Crystal record: TlInCd2F4Cl2 (I4mm)

This crystal was built from TlCdF2Cl (Cm; itself a constructed crystal) by replacing 50% of the Tl by In in an ordered pattern.

How was it computed?
rVV10: plane-wave DFT (our DFT code), gave the structure
HSE06: hybrid DFT (VASP), at the rVV10 geometry
r2SCAN+rVV10: meta-GGA DFT (VASP), relaxed for itself

Computing times, on virtual CPUs of a shared AMD EPYC server
Method | k-points | One run
rVV10 (our DFT code) | 5×5×5 | 38 s on 1 CPU
r2SCAN+rVV10 (VASP) | 5×5×5 | not given
mTASK (VASP) | 5×5×5 | not given
HSEsol (our DFT code) | 3×3×3 | 66 s on 1 CPU
HSE06 (VASP) | 3×3×3 | not given
HSE06+BSE (VASP) | 5×5×5 | not given
One run is the wall time to compute the 10-atom cell from scratch, at fixed geometry with those k-points, plus any analysis of its bands, orbitals and charges, which differs between methods. The time of a method with +BSE in its name includes its semilocal bands and screening, but not the run whose gap it borrows.

Spin-orbit coupling is left out of the properties listed below, though the crystal holds Tl. The geometry comes from the rVV10 functional, which tends to make lattice constants too large, by up to about 3%.

Where are the atoms?
The crystal is tetragonal (I4mm). Its primitive cell in extended XYZ format, in Å:
10
Lattice="6.2765 0 0.0549 0 -6.2768 0 3.1864 -3.1384 -5.4762" pbc="T T T"
F 1.541 -4.732 -1.55
F 4.728 -1.545 -1.522
F 1.541 -1.545 -1.55
F 4.728 -4.732 -1.522
Cl 6.299 -3.138 -4.464
Cl 3.16 -6.277 -4.492
Cd 6.276 -3.138 -1.929
Cd 3.138 -6.277 -1.957
In 3.168 -3.138 -5.391
Tl 6.305 -6.277 -5.222

What does the calculation predict?
Property | rVV10 | HSE06 | r2SCAN+rVV10
Band gap (eV) | 1.31 | 2.42 | 1.74
Formation energy (eV/atom) | −1.793 | n/a | −1.888
Volume per atom (Å³) | 21.68 | n/a | 20.79
Bulk modulus (GPa) | 38 | n/a | 48
Harmonic-mean electron mass (m_e) | 0.584 | n/a | 0.583
Harmonic-mean hole mass (m_e) | 0.87 | n/a | 0.82

In rVV10 the gap is indirect; the valence edge is mainly In s and Cl p; the conduction edge is mainly Cd s. mTASK in the program VASP disagrees on the band gap, giving 3.08 eV. Excitons were added by the Bethe-Salpeter equation (HSE06+BSE, in VASP), on r2SCAN bands moved rigidly to the gap of HSE06. The equation's k-mesh and limited bands can put its refractive index 5% off, or 10% near the absorption edge. HSE06's gap is often 1 to 3 eV too narrow in a wide-gap crystal, and about 1 eV in a thin film, which puts the excitons too low by as much, and an index up to 15% too high. In HSE06+BSE, the mean refractive index at 589 nm is 2.13.

What is known of its stability?
At 0 K, rVV10 finds no imaginary vibration at the zone centre.